Relaxed structures: amorphous Si76Al24 oxynitride with 5% N

A learned potential made each cell by melting and quenching, and DFT then relaxed it at 0 K.

A cell of the glass, with its volume free (Al9N3O63Si27), relaxed in r2SCAN+rVV10:
102
Lattice="11.2069 0 0 0 11.2069 0 0 0 11.2069" pbc="T T T"
Al 11.182 1.455 0.103
O 9.307 5.465 0.083
O 9.631 9.352 0.131
O 0.637 5.02 0.173
O 2.666 6.977 0.26
Si 11.163 9.421 0.507
Si 3.85 3.2 0.737
O 2.916 10.332 0.888
O 0.301 10.979 0.934
Al 1.906 5.671 1.162
Si 5.264 7.713 1.194
O 5.3 3.58 1.294
O 6.866 8.1 1.317
O 3.303 1.788 1.367
O 5.056 6.129 1.394
O 2.694 4.093 1.54
O 0.374 2.352 1.713
Si 8.921 5.495 1.657
Si 3.277 0.276 1.938
O 7.42 4.977 1.854
O 0.297 8.79 1.984
Si 5.84 4.887 2.098
O 9.93 4.435 2.408
O 9.165 6.915 2.41
O 4.511 8.501 2.394
Al 2.037 2.566 2.671
O 1.542 6.493 2.669
Al 0.761 10.511 2.731
Si 10.562 3.046 2.81
O 4.587 11.126 2.758
O 1.988 0.546 2.928
Si 0.848 7.79 3.221
O 9.473 2.019 3.38
Si 4.942 9.689 3.422
O 6.516 9.807 3.622
O 10.557 10.803 3.592
O 5.527 4.856 3.666
O 3.328 2.709 3.81
O 1.671 9.149 3.825
O 0.603 3.204 3.935
Si 9.278 7.31 3.997
O 10.876 7.491 4.256
Si 9.811 0.745 4.379
O 8.6 8.687 4.487
O 8.669 6.071 4.819
O 4.09 9.43 4.767
Si 7.626 9.935 4.772
O 8.408 0.138 4.863
Si 5.112 5.05 5.222
O 3.878 6.094 5.322
Si 2.546 9.329 5.279
Si 3.594 2.484 5.371
O 10.81 1.358 5.514
Si 0.526 2.694 5.57
O 4.213 1.105 5.894
O 4.586 3.675 5.881
O 2.045 2.541 6.021
O 6.378 5.644 6.027
O 2.242 7.944 6.014
O 6.785 9.923 6.14
O 2.098 10.571 6.15
Si 7.951 5.926 6.281
O 10.93 3.751 6.46
Si 2.995 6.623 6.579
O 1.785 5.585 6.936
O 8.57 4.663 7.046
Al 3.298 0.241 7.098
O 8.27 7.239 7.119
Si 6.019 10.179 7.499
O 4.387 10.05 7.628
Si 9.848 3.925 7.678
O 3.98 6.993 7.806
O 6.507 0.242 8.345
O 9.286 2.558 8.279
O 6.287 8.754 8.296
O 2.962 1.288 8.425
Si 1.213 5.187 8.42
Al 8.045 8.214 8.479
Al 4.567 8.314 8.729
O 9.081 9.632 8.699
O 2.024 3.839 8.76
N 10.752 4.822 8.866
O 1.527 6.6 9.177
Si 2.492 2.433 9.431
O 3.025 8.881 9.584
Al 8.848 2.079 9.852
Si 6.419 0.395 10.001
O 7.774 7.64 10.09
Si 2.009 7.713 10.202
Si 8.994 10.292 10.163
O 9.748 0.571 10.324
O 7.207 1.771 10.297
O 1.344 1.82 10.37
O 3.737 3.031 10.371
O 4.894 0.149 10.473
Si 10.522 4.608 10.586
O 0.76 8.664 10.589
N 7.36 10.316 10.675
N 5.169 8.457 10.793
Al 3.967 9.924 10.784
O 10.043 2.996 10.869
Si 6.929 8.671 10.977

A cell of the glass, with its volume free (Al8N4O60Si27), relaxed in r2SCAN+rVV10:
99
Lattice="11.1069 0 0 0 11.1069 0 0 0 11.1069" pbc="T T T"
Si 10.952 10.655 0.029
O 7.916 4.988 0.116
O 7.376 7.964 0.119
O 7.047 10.65 0.114
O 1.059 0.83 0.174
O 5.051 1.644 0.432
O 9.885 3.14 0.381
O 9.962 7.034 0.413
Al 8.282 6.623 0.689
O 1.822 6 0.88
Si 7.2 9.295 0.995
O 10.815 10.848 1.73
O 5.825 9.106 1.835
Si 0.989 0.83 1.888
Al 10.483 3.437 1.984
O 8.439 9.491 2.034
Si 4.972 1.741 2.057
O 10.84 5.204 2.335
O 0.545 2.241 2.417
O 3.665 2.545 2.416
Si 1.332 5.843 2.397
O 8.283 6.394 2.424
O 2.204 0.025 2.476
O 6.361 2.504 2.532
O 8.609 1.141 2.629
O 4.836 0.271 2.717
Si 7.92 2.525 2.801
Al 9.34 10.666 2.853
N 8.955 3.763 3.067
O 2.098 4.692 3.116
Si 9.305 5.466 3.149
O 5.421 6.865 3.153
O 1.471 7.246 3.194
Si 5.32 8.486 3.204
N 3.656 8.984 3.418
Si 3.507 10.673 3.356
Al 3.265 3.613 3.713
O 4.74 4.422 4.137
Si 2.605 7.858 4.218
Si 4.965 5.96 4.429
O 10.074 10.66 4.41
O 9.81 6.088 4.528
O 6.124 9.049 4.489
O 3.306 0.21 4.813
O 3.549 6.688 4.856
N 2.448 2.83 5.17
O 1.825 8.541 5.458
O 6.081 6.113 5.599
O 7.797 10.631 5.624
O 0.881 5.154 5.731
Si 2.622 1.279 5.772
Si 10.468 5.674 5.935
Si 6.535 9.644 5.938
Si 9.388 10.72 5.866
Si 1.757 3.909 6.304
O 1.266 0.619 6.371
O 9.462 4.538 6.517
O 5.52 10.655 6.604
O 9.86 0.948 6.726
O 9.609 9.415 6.776
O 10.446 6.931 6.904
O 6.694 8.318 6.924
O 0.606 3.031 7.08
Si 6.315 6.743 7.07
Si 2.129 8.5 7.068
O 3.606 1.35 7.155
Si 0.199 1.461 7.275
N 3.057 4.348 7.389
O 2.466 6.974 7.474
O 3.265 9.476 7.528
O 7.362 3.347 7.613
Si 10.405 8.356 7.64
Si 8.428 4.605 7.739
Al 4.283 10.789 7.736
O 7.583 5.974 7.759
O 0.784 8.936 7.84
O 4.994 6.362 7.952
Al 3.741 2.85 8.098
Si 3.441 5.879 8.106
O 7.337 0.708 8.564
Si 6.981 2.249 8.702
O 0.429 1.323 8.863
O 5.332 2.468 8.993
O 9.268 4.302 9.098
O 9.784 8.159 9.117
O 4.509 11.095 9.444
O 3.06 2.204 9.707
O 3.139 5.659 9.702
O 0.73 6.642 9.775
Al 1.262 2.27 10.043
Al 8.025 0.388 10.144
Si 4.468 1.408 10.1
O 7.757 2.47 10.185
O 9.677 0.071 10.401
O 1.175 3.967 10.392
Si 1.695 5.512 10.45
Si 10.759 7.723 10.35
Si 8.75 3.818 10.566
O 0.359 9.177 10.838

A cell of the glass, with its volume free (Al9N3O63Si27), relaxed in r2SCAN+rVV10:
102
Lattice="11.4486 0 0 0 11.4486 0 0 0 11.4486" pbc="T T T"
O 11.011 9.296 0.229
O 9.757 0.726 0.335
O 6.754 3.238 0.631
Si 10.531 7.787 0.579
Si 0.845 10.131 0.84
O 8.943 7.605 0.885
Si 4.115 6.326 1.009
O 4.697 4.831 1.064
O 1.9 8.991 1.27
O 5.391 11.096 1.351
Al 7.073 10.304 1.494
O 0.087 7.136 1.645
O 2.659 6.438 1.725
Si 9.9 0.206 1.85
Si 5.729 3.787 1.757
O 5.18 7.174 1.876
Si 1.607 7.607 2.108
O 8.655 10.734 2.145
N 0.2 11.167 2.054
O 1.605 2.337 2.384
O 4.759 2.657 2.374
Si 4.436 11.004 2.594
O 6.671 9.101 2.775
O 2.979 0.417 2.881
Si 1.228 0.837 2.852
O 6.713 4.458 2.874
Si 5.322 8.331 2.939
O 4.018 9.409 2.916
O 9.937 1.403 2.976
Al 3.22 2.415 3.026
N 1.727 8.001 3.734
O 5.403 11.434 3.833
Si 10.388 0.843 4.436
O 0.621 1.044 4.413
O 4.798 7.749 4.441
Si 6.985 4.398 4.472
Al 3.154 8.75 4.648
O 10.055 10.733 4.554
O 3.128 2.938 4.752
O 8.515 3.997 4.881
O 5.898 3.315 4.997
O 6.61 5.863 5.072
Si 0.828 7.664 5.11
O 10.845 8.367 5.273
Si 4.92 11.224 5.337
O 0.577 6.109 5.392
O 3.737 10.18 5.443
O 9.588 1.622 5.567
Si 4.553 2.813 5.718
Si 5.447 6.789 5.712
Si 9.999 9.652 5.748
O 4.679 1.232 5.889
Si 9.527 3.209 5.931
Al 1.519 2.787 5.995
N 11.181 3.62 6.05
O 1.987 8.313 6.136
O 4.17 6.026 6.24
O 8.531 9.216 6.164
O 6.14 10.77 6.367
Si 0.414 5.074 6.627
O 6.06 7.857 6.713
O 1.925 4.396 6.821
O 2.243 1.522 6.892
Al 7.015 9.229 6.887
O 10.764 10.375 6.981
O 4.404 3.448 7.148
O 8.703 3.265 7.334
Al 3.542 4.907 7.418
Al 2.083 8.914 7.819
Si 6.059 0.023 7.944
O 11.335 5.853 7.933
O 2.332 10.572 7.878
Si 2.906 0.592 8.033
O 7.063 1.256 8.013
O 4.551 0.369 8.295
Si 8.119 2.374 8.534
O 6.781 10.079 8.5
O 0.386 8.645 8.584
Si 10.835 10.02 8.556
O 3.186 7.973 8.698
O 3.444 5.37 9.037
Al 0.13 6.945 9.247
O 9.431 9.674 9.177
O 9.315 1.613 9.327
O 0.078 11.275 9.267
O 2.408 1.262 9.432
O 7.386 3.377 9.566
Si 3.039 6.75 9.732
O 7.726 7.714 9.835
Al 7.849 9.475 9.848
Si 1.087 0.724 10.147
O 1.494 6.708 10.251
O 10.273 6.947 10.528
O 0.203 2.009 10.619
Si 10.038 1.92 10.755
Si 8.528 6.886 10.897
O 4.041 6.959 11
Si 7.843 3.825 11.052
O 7.949 5.43 11.144
O 9.351 3.276 11.327
O 7.345 10.105 11.29
O 1.6 11.139 11.294

A cell of the glass, with its volume free (Al9N3O63Si27), relaxed in r2SCAN+rVV10:
102
Lattice="11.1669 0 0 0 11.1669 0 0 0 11.1669" pbc="T T T"
Si 9.656 1.454 0.2
O 8.132 9.884 0.165
O 10.198 3.014 0.267
Si 10.951 4.471 0.294
Si 7.517 6.34 0.443
O 10.398 8.545 0.498
Si 2.913 7.099 0.727
Si 3.398 0.979 0.925
O 1.198 4.15 0.921
O 7.71 4.912 1.129
O 3.564 5.598 1.118
O 10.371 5.789 1.139
O 1.384 7.176 1.166
Si 10.964 7.299 1.428
O 3.767 8.223 1.447
O 6.063 9.832 1.374
O 7.696 7.568 1.524
O 3.423 2.447 1.563
Al 2.704 4 1.582
Si 7.576 9.157 1.555
O 9.502 0.972 1.743
O 3.519 10.967 2.005
Al 4.483 9.553 2.251
Si 7.263 4.209 2.54
O 7.757 2.673 2.618
O 5.67 4.168 2.56
Al 4.56 5.434 2.628
O 8.305 9.724 2.814
Si 9.029 1.792 3.043
O 10.733 7.734 2.954
O 3.045 4.648 3.294
O 5.249 6.815 3.283
O 10.205 2.722 3.593
O 7.928 5.061 3.727
O 5.039 9.199 4.068
O 8.708 0.731 4.212
Si 8.628 10.3 4.286
Si 10.416 8.001 4.528
O 1.163 3.44 4.648
Si 4.786 7.542 4.622
O 3.724 2.636 4.678
Si 2.689 3.848 4.681
O 5.172 0.468 4.834
O 3.213 7.444 4.839
O 9.969 9.568 4.761
O 9.115 7.121 4.895
Si 10.757 3.307 4.987
Si 8.663 5.572 5.077
O 10.051 4.727 5.237
O 7.336 9.979 5.184
Si 5.756 10.192 5.256
O 0.51 7.724 5.457
Si 4.308 1.545 5.695
O 5.684 7.179 5.863
O 2.896 4.73 6.034
Al 2.091 8.007 6.017
O 10.565 2.316 6.248
O 7.73 5.407 6.343
O 3.002 0.902 6.426
O 5.334 2.213 6.735
O 2.65 9.478 6.657
O 5.349 9.796 6.733
Al 6.339 6.113 7.08
Si 2.115 5.197 7.343
O 0.583 4.838 7.39
Si 2.596 10.848 7.427
O 2.278 6.897 7.495
O 5.457 4.709 7.689
Si 10.148 2.36 7.825
O 8.929 1.325 8.082
Si 5.507 3.164 8.057
O 9.864 6.523 8.149
O 9.528 3.847 8.155
Al 5.549 10.273 8.344
O 1.311 10.947 8.327
Si 10.517 5.066 8.447
O 4.736 7.067 8.402
O 7.269 7.297 8.383
O 3.9 11.058 8.575
O 0.199 2.134 8.841
O 6.912 2.876 8.779
O 2.907 5.022 8.76
Si 3.287 6.614 8.855
Si 8.808 7.361 9.025
Si 7.682 1.49 9.118
O 4.317 2.531 9.053
N 6.684 0.181 9.151
O 9.358 8.877 9.303
Al 5.91 7.557 9.564
Al 0.819 0.733 9.694
Si 3.864 1.137 9.716
O 5.582 9.228 9.835
O 11.099 5.047 9.946
O 2.926 7.261 10.265
O 8.614 6.588 10.439
N 10.476 0.078 10.628
N 2.437 1.008 10.64
O 8.201 1.617 10.675
Si 9.737 9.698 10.694
Al 6.294 10.623 10.794
O 6.065 6.562 10.947
O 4.835 0.69 11.06

A cell of the glass, with its volume free (Al8N4O62Si28), relaxed in r2SCAN+rVV10:
102
Lattice="11.2736 0 0 0 11.2736 0 0 0 11.2736" pbc="T T T"
N 4.666 1.91 0.104
O 5.654 4.467 0.085
O 6.359 10.446 0.083
O 10.027 5.122 0.369
Al 0.499 4.708 0.543
O 2.691 0.106 0.697
O 10.711 0.929 0.746
O 3.156 6.837 0.797
Al 8.978 3.907 1.315
Si 6.77 10.965 1.583
Si 5.995 4.67 1.675
O 6.705 1.264 1.843
Al 5.085 1.952 1.943
O 7.589 4.656 1.87
O 8.228 10.379 1.93
O 10.237 3.066 2.073
O 0.972 5.021 2.147
O 5.389 6.114 2.1
Si 10.802 1.563 2.216
Si 3.942 6.769 2.213
Si 2.528 0.371 2.286
O 5.238 3.566 2.541
O 5.534 10.404 2.503
O 1.239 1.591 2.682
O 10.623 9.51 2.704
O 3.741 1.245 2.834
O 4.129 8.243 2.77
O 2.095 10.3 2.939
O 1.134 7.587 3.139
Si 9.405 10.443 3.059
O 9.96 0.702 3.278
Si 1.365 6.058 3.275
O 3.081 5.9 3.46
Si 5.21 9.187 3.478
Al 0.848 9.255 3.542
O 6.651 8.478 3.745
Si 1.57 2.281 4.319
O 0.084 2.964 4.332
O 8.714 10.012 4.476
O 2.635 3.422 4.727
O 0.865 5.444 4.724
O 9.522 4.966 4.924
Si 7.782 8.775 4.873
O 8.608 7.387 4.994
O 4.619 9.522 4.969
Si 10.989 4.32 5.108
O 1.701 0.967 5.182
Al 3.11 5.048 5.199
O 0.824 9.694 5.224
O 5.291 7.057 5.637
Si 8.673 6.021 5.831
Si 1.229 10.953 6.112
O 7.222 5.354 6.187
Si 5.29 8.646 6.154
O 4.717 4.521 6.294
N 6.941 9.134 6.339
O 2.804 6.295 6.41
O 11.094 3.849 6.625
Si 5.739 5.837 6.599
O 11.202 0.265 6.918
O 4.267 1.539 7.165
O 2.396 10.718 7.193
O 9.377 6.357 7.251
Al 4.695 3.118 7.435
O 4.493 8.634 7.561
Si 2.077 6.829 7.748
O 8.981 10.491 7.725
Si 7.663 9.59 7.829
O 0.789 5.881 7.936
O 1.308 8.263 7.878
Si 0.335 4.381 8.022
Al 3.291 0.515 8.15
O 5.64 6.362 8.133
Si 10.377 11.175 8.243
O 1.613 3.498 8.428
O 7.989 8.2 8.622
Si 9.079 7.029 8.706
O 6.559 10.368 8.723
Si 4.654 7.521 8.779
O 5.202 3.481 9.003
O 10.399 4.188 9.061
O 10.142 1.204 9.15
N 3.159 6.819 9.155
Si 0.452 8.599 9.236
O 11.181 10.1 9.169
O 10.43 7.597 9.353
N 2.526 1.391 9.6
O 8.452 5.814 9.636
O 4.26 10.901 9.748
Si 2 2.942 9.898
O 5.272 8.406 10.005
Si 5.651 10.002 9.998
Si 9.378 4.635 10.192
O 1.425 8.329 10.525
Si 4.728 3.408 10.557
O 3.137 3.89 10.57
Al 10.406 1.94 10.654
O 1.221 5.745 10.689
Si 2.284 6.93 10.675
Si 3.556 0.792 10.795
O 0.647 3.079 10.91
O 8.936 3.158 10.862
